Relaxed structures from a DFT study of the etch step (*Si)3Si(OH) + HBr(g) → (*Si)3SiBr + H2O(g) (HBr replacing OH) on Si(111), with one OH on each top Si atom

They can include metastable forms, forms that only their symmetry keeps from distorting, and reference structures, such as a clean host or a free molecule. Many lattices were held, and may come from another functional. Learned potentials proposed many of the starting structures, and made any amorphous part.

A slab (1 Br, 19 H, 9 O and 54 Si atoms), relaxed in r2SCAN+rVV10 with the first 27 atoms held:
83
Lattice="11.531 0 0 -5.7655 9.9861 0 0 0 27.5" pbc="T T F"
H 1.922 1.11 6
H 5.765 1.11 6
H 9.609 1.11 6
H 0 4.439 6
H 3.843 4.439 6
H 7.687 4.439 6
H -1.922 7.767 6
H 1.922 7.767 6
H 5.765 7.767 6
Si 1.922 1.11 7.495
Si 5.765 1.11 7.495
Si 9.609 1.11 7.495
Si 0 4.438 7.495
Si 3.844 4.438 7.495
Si 7.687 4.438 7.495
Si -1.922 7.767 7.495
Si 1.922 7.767 7.495
Si 5.766 7.767 7.495
Si 0 0 8.28
Si 3.844 0 8.28
Si 7.687 0 8.28
Si -1.922 3.329 8.28
Si 1.922 3.329 8.28
Si 5.766 3.329 8.28
Si -3.844 6.657 8.28
Si 0 6.657 8.28
Si 3.844 6.657 8.28
Si -0.004 0.005 10.621
Si 3.833 0.008 10.642
Si 7.678 0.001 10.625
Si -1.909 3.324 10.63
Si 1.93 3.33 10.641
Si 5.765 3.307 10.621
Si -3.827 6.662 10.606
Si 0.004 6.66 10.63
Si 3.829 6.659 10.625
Si 5.778 5.543 11.317
Si 0.015 2.215 11.43
Si 7.697 2.218 11.41
Si -1.916 5.547 11.401
Si 1.916 5.546 11.448
Si -3.861 8.869 11.406
Si -0.01 8.878 11.417
Si 3.839 8.882 11.394
Si 3.846 2.226 11.469
Si 5.835 5.529 13.631
Si -1.908 5.547 13.747
Si 3.819 8.873 13.737
Si 0.035 2.207 13.787
Si 7.714 2.199 13.76
Si 1.893 5.554 13.824
Si -3.879 8.844 13.754
Si -0.033 8.861 13.77
Si 3.858 2.202 13.859
Si 3.905 4.495 14.415
Si 9.644 1.09 14.541
Si 7.719 4.417 14.515
Si 5.709 7.699 14.48
Si 1.929 1.043 14.59
Si 5.812 1.079 14.566
Si -0.037 4.416 14.59
Si -1.965 7.752 14.55
Si 1.904 7.787 14.561
O 4.217 4.777 16.144
O 5.532 7.345 16.125
O 1.955 0.747 16.217
O 5.892 0.891 16.221
O 9.646 0.958 16.202
O -0.295 4.424 16.217
O 7.668 4.354 16.177
O -2.055 7.679 16.207
O 1.956 7.755 16.22
H 4.584 5.667 16.368
H 8.145 5.05 16.645
H -2.283 8.51 16.643
H 6.056 1.683 16.746
H 9.83 1.771 16.688
H 5.321 8.092 16.7
H 1.641 8.549 16.67
H 2.065 1.526 16.807
H 0.464 4.209 16.802
H 3.514 4.382 16.865
Br 2.283 3.477 17.915

A slab (1 Br, 19 H, 9 O and 54 Si atoms), relaxed in r2SCAN+rVV10 with the first 27 atoms held:
83
Lattice="11.531 0 0 -5.7655 9.9861 0 0 0 27.5" pbc="T T F"
H 1.922 1.11 6
H 5.765 1.11 6
H 9.609 1.11 6
H 0 4.439 6
H 3.843 4.439 6
H 7.687 4.439 6
H -1.922 7.767 6
H 1.922 7.767 6
H 5.765 7.767 6
Si 1.922 1.11 7.495
Si 5.765 1.11 7.495
Si 9.609 1.11 7.495
Si 0 4.438 7.495
Si 3.844 4.438 7.495
Si 7.687 4.438 7.495
Si -1.922 7.767 7.495
Si 1.922 7.767 7.495
Si 5.766 7.767 7.495
Si 0 0 8.28
Si 3.844 0 8.28
Si 7.687 0 8.28
Si -1.922 3.329 8.28
Si 1.922 3.329 8.28
Si 5.766 3.329 8.28
Si -3.844 6.657 8.28
Si 0 6.657 8.28
Si 3.844 6.657 8.28
Si 3.844 0.001 10.59
Si 7.703 0.006 10.625
Si 11.516 0.006 10.624
Si -1.922 3.328 10.629
Si 1.924 3.344 10.636
Si 5.764 3.343 10.637
Si 0.011 6.637 10.626
Si 7.676 6.636 10.627
Si 3.844 6.662 10.654
Si -3.842 8.872 11.322
Si -0.001 8.872 11.322
Si 0.006 2.224 11.411
Si 3.845 2.206 11.38
Si 7.683 2.223 11.415
Si -1.922 5.546 11.412
Si 1.932 5.554 11.486
Si 5.756 5.553 11.488
Si 3.844 8.88 11.461
Si -3.824 8.851 13.632
Si -0.026 8.852 13.631
Si 3.846 2.185 13.719
Si 0.01 2.198 13.763
Si 7.684 2.199 13.769
Si -1.924 5.524 13.764
Si 3.842 8.869 13.838
Si 1.91 5.561 13.885
Si 5.771 5.559 13.888
Si 1.932 1.041 14.481
Si 5.76 1.042 14.482
Si 3.84 4.371 14.544
Si -1.923 7.756 14.477
Si 9.615 1.114 14.567
Si -0.02 4.398 14.573
Si 7.701 4.401 14.575
Si 1.853 7.825 14.563
Si 5.83 7.822 14.564
O 5.756 0.743 16.136
O 1.93 0.75 16.135
O -1.916 7.731 16.144
O 9.62 1.094 16.23
O -0.097 4.229 16.231
O 7.775 4.245 16.233
O 1.551 8.01 16.203
O 6.141 8.005 16.203
H -4.937 8.833 16.43
H 1.114 8.845 16.432
H 9.649 1.963 16.65
H -1.879 8.6 16.563
H 2.045 1.536 16.687
H 5.643 1.526 16.692
Br 3.835 3.736 16.749
H -0.078 5.048 16.74
H 7.72 5.063 16.74
O 3.847 6.798 16.868
H 3.073 7.373 16.979
H 4.624 7.367 16.983

A slab (1 Br, 19 H, 9 O and 54 Si atoms), relaxed in r2SCAN+rVV10 with the first 27 atoms held:
83
Lattice="11.531 0 0 -5.7655 9.9861 0 0 0 27.5" pbc="T T F"
H 1.922 1.11 6
H 5.765 1.11 6
H 9.609 1.11 6
H 0 4.439 6
H 3.843 4.439 6
H 7.687 4.439 6
H -1.922 7.767 6
H 1.922 7.767 6
H 5.765 7.767 6
Si 1.922 1.11 7.495
Si 5.765 1.11 7.495
Si 9.609 1.11 7.495
Si 0 4.438 7.495
Si 3.844 4.438 7.495
Si 7.687 4.438 7.495
Si -1.922 7.767 7.495
Si 1.922 7.767 7.495
Si 5.766 7.767 7.495
Si 0 0 8.28
Si 3.844 0 8.28
Si 7.687 0 8.28
Si -1.922 3.329 8.28
Si 1.922 3.329 8.28
Si 5.766 3.329 8.28
Si -3.844 6.657 8.28
Si 0 6.657 8.28
Si 3.844 6.657 8.28
Si 0 0.004 10.628
Si 3.828 0.014 10.642
Si 7.684 0.005 10.624
Si 1.933 3.324 10.643
Si 5.765 3.304 10.63
Si 9.612 3.318 10.632
Si -3.827 6.665 10.611
Si -0.002 6.654 10.615
Si 3.839 6.664 10.617
Si 5.778 5.542 11.32
Si 0.009 2.219 11.432
Si 7.692 2.215 11.441
Si -1.917 5.541 11.397
Si 1.92 5.552 11.403
Si -3.856 8.871 11.428
Si -0.01 8.874 11.371
Si 3.841 8.881 11.399
Si 3.848 2.225 11.496
Si 5.829 5.529 13.634
Si -1.904 5.529 13.742
Si -0.028 8.858 13.7
Si 3.827 8.863 13.745
Si 0.02 2.2 13.792
Si 7.696 2.189 13.807
Si 1.906 5.563 13.757
Si -3.862 8.855 13.789
Si 3.86 2.206 13.902
Si 3.889 4.511 14.422
Si 7.71 4.421 14.523
Si -1.928 7.737 14.524
Si 5.726 7.699 14.489
Si 1.886 7.782 14.524
Si 5.796 1.033 14.592
Si 1.916 1.067 14.621
Si 9.634 1.076 14.559
Si 0.008 4.418 14.55
O 5.573 7.345 16.138
O 5.876 0.697 16.211
O 9.662 0.891 16.212
O -0.007 4.341 16.21
O 7.653 4.423 16.185
O 4.03 4.874 16.15
O -1.912 7.596 16.187
O 1.828 7.746 16.187
O 1.865 0.851 16.255
H 4.572 5.664 16.386
H 7.892 5.251 16.616
H 1.551 8.579 16.596
H 9.796 1.69 16.735
H 0.067 5.18 16.68
H 5.395 8.098 16.716
H -1.922 8.429 16.676
H 5.456 1.336 16.83
H 2.377 1.464 16.824
H 4.055 4.069 16.89
Br 3.986 2.606 17.982

A slab (1 Br, 17 H, 8 O and 54 Si atoms), relaxed in r2SCAN+rVV10 with the first 27 atoms held:
80
Lattice="11.531 0 0 -5.7655 9.9861 0 0 0 27.5" pbc="T T F"
H 1.922 1.11 6
H 5.765 1.11 6
H 9.609 1.11 6
H 0 4.439 6
H 3.843 4.439 6
H 7.687 4.439 6
H -1.922 7.767 6
H 1.922 7.767 6
H 5.765 7.767 6
Si 1.922 1.11 7.495
Si 5.765 1.11 7.495
Si 9.609 1.11 7.495
Si 0 4.438 7.495
Si 3.844 4.438 7.495
Si 7.687 4.438 7.495
Si -1.922 7.767 7.495
Si 1.922 7.767 7.495
Si 5.766 7.767 7.495
Si 0 0 8.28
Si 3.844 0 8.28
Si 7.687 0 8.28
Si -1.922 3.329 8.28
Si 1.922 3.329 8.28
Si 5.766 3.329 8.28
Si -3.844 6.657 8.28
Si 0 6.657 8.28
Si 3.844 6.657 8.28
Si 0.001 -0.001 10.625
Si 7.687 0.002 10.628
Si 1.922 3.326 10.62
Si 5.767 3.332 10.63
Si 9.606 3.33 10.627
Si -3.843 6.657 10.628
Si 0 6.658 10.628
Si 3.845 6.659 10.629
Si -1.916 9.979 10.624
Si 0 2.22 11.399
Si 3.843 2.213 11.393
Si 7.687 2.219 11.418
Si -1.921 5.547 11.413
Si 1.923 5.544 11.401
Si 5.768 5.552 11.423
Si -3.841 8.876 11.406
Si 0.007 8.875 11.422
Si 3.844 8.879 11.411
Si -0.001 2.199 13.744
Si 3.841 2.181 13.739
Si 7.686 2.197 13.773
Si -1.92 5.528 13.766
Si 1.907 5.545 13.752
Si 5.782 5.546 13.787
Si -3.83 8.855 13.755
Si 0.009 8.861 13.78
Si 3.846 8.868 13.764
Si 3.838 4.411 14.445
Si 1.912 1.082 14.529
Si 9.617 1.094 14.545
Si 0.002 4.403 14.534
Si -1.91 7.74 14.546
Si 5.771 7.77 14.549
Si 5.76 1.091 14.554
Si 7.696 4.405 14.553
Si 1.934 7.754 14.557
O 1.889 0.949 16.192
O 5.698 1.002 16.213
O 9.662 1 16.206
O 0.005 4.265 16.197
O 7.706 4.27 16.215
O -1.903 7.619 16.209
O 1.862 7.725 16.217
O 5.763 7.73 16.217
H 5.958 8.574 16.644
H 1.873 1.784 16.675
H 5.665 1.846 16.68
H 9.621 1.843 16.673
Br 3.816 4.316 16.732
H 0.072 5.094 16.686
H 7.649 5.098 16.707
H 2.704 7.649 16.679
H -1.703 8.434 16.685

A slab (1 Br, 17 H, 8 O and 54 Si atoms), relaxed in r2SCAN+rVV10 with the first 27 atoms held:
80
Lattice="11.531 0 0 -5.7655 9.9861 0 0 0 27.5" pbc="T T F"
H 1.922 1.11 6
H 5.765 1.11 6
H 9.609 1.11 6
H 0 4.439 6
H 3.843 4.439 6
H 7.687 4.439 6
H -1.922 7.767 6
H 1.922 7.767 6
H 5.765 7.767 6
Si 1.922 1.11 7.495
Si 5.765 1.11 7.495
Si 9.609 1.11 7.495
Si 0 4.438 7.495
Si 3.844 4.438 7.495
Si 7.687 4.438 7.495
Si -1.922 7.767 7.495
Si 1.922 7.767 7.495
Si 5.766 7.767 7.495
Si 0 0 8.28
Si 3.844 0 8.28
Si 7.687 0 8.28
Si -1.922 3.329 8.28
Si 1.922 3.329 8.28
Si 5.766 3.329 8.28
Si -3.844 6.657 8.28
Si 0 6.657 8.28
Si 3.844 6.657 8.28
Si 0 0 10.625
Si 7.691 0.002 10.626
Si 1.927 3.323 10.629
Si 5.764 3.332 10.632
Si 9.608 3.328 10.626
Si 0 6.653 10.619
Si 3.844 6.661 10.631
Si 7.685 6.658 10.625
Si -1.916 9.984 10.625
Si 0.002 2.219 11.406
Si 3.849 2.211 11.425
Si 7.685 2.22 11.411
Si -1.923 5.548 11.401
Si 1.92 5.544 11.403
Si 5.766 5.552 11.424
Si -3.841 8.878 11.401
Si 0.007 8.869 11.396
Si 3.846 8.88 11.421
Si -1.928 5.533 13.747
Si -3.83 8.856 13.747
Si 0.004 8.865 13.741
Si 0.003 2.198 13.755
Si 3.849 2.189 13.788
Si 7.685 2.21 13.762
Si 1.897 5.543 13.754
Si 5.776 5.548 13.787
Si 3.846 8.87 13.778
Si 1.917 1.075 14.543
Si 9.607 1.104 14.544
Si -0.016 4.406 14.532
Si 3.829 4.432 14.47
Si -1.906 7.742 14.527
Si 1.916 7.761 14.54
Si 5.778 1.084 14.555
Si 7.694 4.417 14.554
Si 5.778 7.77 14.551
O 1.893 0.914 16.204
O 5.706 1.036 16.216
O 9.588 1.057 16.212
O -0.059 4.271 16.194
O 7.736 4.313 16.213
O -1.89 7.623 16.191
O 5.808 7.713 16.218
O 1.811 7.799 16.204
H 9.715 1.912 16.642
H 6.527 0.795 16.661
H 1.999 1.73 16.708
Br 3.745 4.46 16.746
H -0.144 5.1 16.68
H 7.558 5.129 16.695
H 2.558 7.41 16.675
H -1.762 8.453 16.665
H 6.008 8.552 16.652

A slab (1 Br, 17 H, 8 O and 54 Si atoms), relaxed in r2SCAN+rVV10 with the first 27 atoms held:
80
Lattice="11.531 0 0 -5.7655 9.9861 0 0 0 27.5" pbc="T T F"
H 1.922 1.11 6
H 5.765 1.11 6
H 9.609 1.11 6
H 0 4.439 6
H 3.844 4.439 6
H 7.687 4.439 6
H -1.922 7.768 6
H 1.922 7.768 6
H 5.765 7.768 6
Si 1.922 1.11 7.495
Si 5.766 1.11 7.495
Si 9.609 1.11 7.495
Si 0 4.438 7.495
Si 3.844 4.438 7.495
Si 7.687 4.438 7.495
Si -1.922 7.767 7.495
Si 1.922 7.767 7.495
Si 5.766 7.767 7.495
Si 0 0 8.28
Si 3.844 0 8.28
Si 7.687 0 8.28
Si -1.922 3.329 8.28
Si 1.922 3.329 8.28
Si 5.766 3.329 8.28
Si -3.844 6.658 8.28
Si 0 6.658 8.28
Si 3.844 6.658 8.28
Si 7.691 0 10.627
Si 11.529 0.001 10.626
Si -1.921 3.33 10.628
Si 1.922 3.33 10.628
Si 5.768 3.33 10.628
Si -3.843 6.655 10.628
Si 0.001 6.655 10.628
Si 3.845 6.658 10.632
Si -1.921 9.98 10.617
Si 0.001 2.219 11.41
Si 3.845 2.21 11.391
Si 7.69 2.218 11.412
Si -1.921 5.547 11.417
Si 1.924 5.548 11.423
Si 5.767 5.548 11.425
Si -3.843 8.876 11.4
Si 0.002 8.876 11.399
Si 3.846 8.876 11.419
Si 3.846 2.175 13.735
Si -3.839 8.851 13.745
Si -0.001 8.851 13.745
Si 0.001 2.192 13.762
Si 7.689 2.191 13.763
Si -1.92 5.525 13.772
Si 1.91 5.534 13.785
Si 5.783 5.535 13.788
Si 3.846 8.85 13.776
Si 1.924 1.073 14.531
Si 5.768 1.072 14.533
Si 9.611 1.079 14.543
Si 3.847 4.395 14.465
Si -1.919 7.742 14.535
Si -0.003 4.398 14.553
Si 7.697 4.397 14.554
Si 1.916 7.751 14.555
Si 5.777 7.754 14.557
O 1.937 0.942 16.194
O 5.75 0.941 16.197
O 9.611 0.971 16.208
O -0.006 4.266 16.215
O 7.702 4.261 16.215
O -1.919 7.647 16.199
O 1.861 7.666 16.215
O 5.831 7.676 16.218
H 2.003 1.778 16.673
H 5.679 1.778 16.674
H 9.606 1.814 16.678
Br 3.846 4.216 16.743
H 0.094 5.093 16.702
H 7.617 5.088 16.705
H -1.913 8.493 16.662
H 1.867 8.512 16.68
H 5.848 8.525 16.676

A slab (1 Br, 17 H, 8 O and 54 Si atoms), relaxed in r2SCAN+rVV10 with the first 27 atoms held:
80
Lattice="11.531 0 0 -5.7655 9.9861 0 0 0 27.5" pbc="T T F"
H 1.922 1.11 6
H 5.765 1.11 6
H 9.609 1.11 6
H 0 4.439 6
H 3.843 4.439 6
H 7.687 4.439 6
H -1.922 7.767 6
H 1.922 7.767 6
H 5.765 7.767 6
Si 1.922 1.11 7.495
Si 5.765 1.11 7.495
Si 9.609 1.11 7.495
Si 0 4.438 7.495
Si 3.844 4.438 7.495
Si 7.687 4.438 7.495
Si -1.922 7.767 7.495
Si 1.922 7.767 7.495
Si 5.766 7.767 7.495
Si 0 0 8.28
Si 3.844 0 8.28
Si 7.687 0 8.28
Si -1.922 3.329 8.28
Si 1.922 3.329 8.28
Si 5.766 3.329 8.28
Si -3.844 6.657 8.28
Si 0 6.657 8.28
Si 3.844 6.657 8.28
Si 7.691 0 10.627
Si 11.527 0.001 10.626
Si -1.922 3.331 10.629
Si 1.921 3.33 10.627
Si 5.767 3.331 10.628
Si -3.843 6.655 10.628
Si 0.001 6.654 10.627
Si 3.845 6.66 10.632
Si -1.921 9.98 10.617
Si 0 2.219 11.41
Si 3.845 2.21 11.39
Si 7.688 2.219 11.411
Si -1.921 5.549 11.419
Si 1.925 5.548 11.418
Si 5.766 5.549 11.422
Si -3.844 8.877 11.397
Si 0.002 8.876 11.397
Si 3.845 8.876 11.425
Si 3.844 2.178 13.735
Si -3.839 8.853 13.741
Si -0.001 8.854 13.741
Si -0.001 2.195 13.762
Si 7.688 2.195 13.763
Si -1.921 5.53 13.775
Si 1.908 5.538 13.778
Si 5.781 5.538 13.784
Si 3.846 8.854 13.783
Si 1.922 1.075 14.529
Si 5.766 1.075 14.529
Si 9.61 1.084 14.546
Si 3.844 4.4 14.46
Si -1.919 7.749 14.536
Si -0.002 4.402 14.551
Si 7.694 4.401 14.554
Si 1.914 7.753 14.553
Si 5.78 7.754 14.556
O 1.936 0.939 16.193
O 5.745 0.94 16.193
O 9.609 0.976 16.211
O 0.004 4.268 16.212
O 7.692 4.265 16.215
O -1.919 7.664 16.201
O 1.854 7.657 16.212
O 5.845 7.669 16.216
H 2.001 1.774 16.673
H 5.675 1.775 16.674
H 9.609 1.818 16.683
Br 3.836 4.231 16.739
H 0.13 5.091 16.701
H 7.586 5.089 16.705
H -1.895 8.514 16.657
H 1.861 8.499 16.683
H 5.905 8.514 16.676
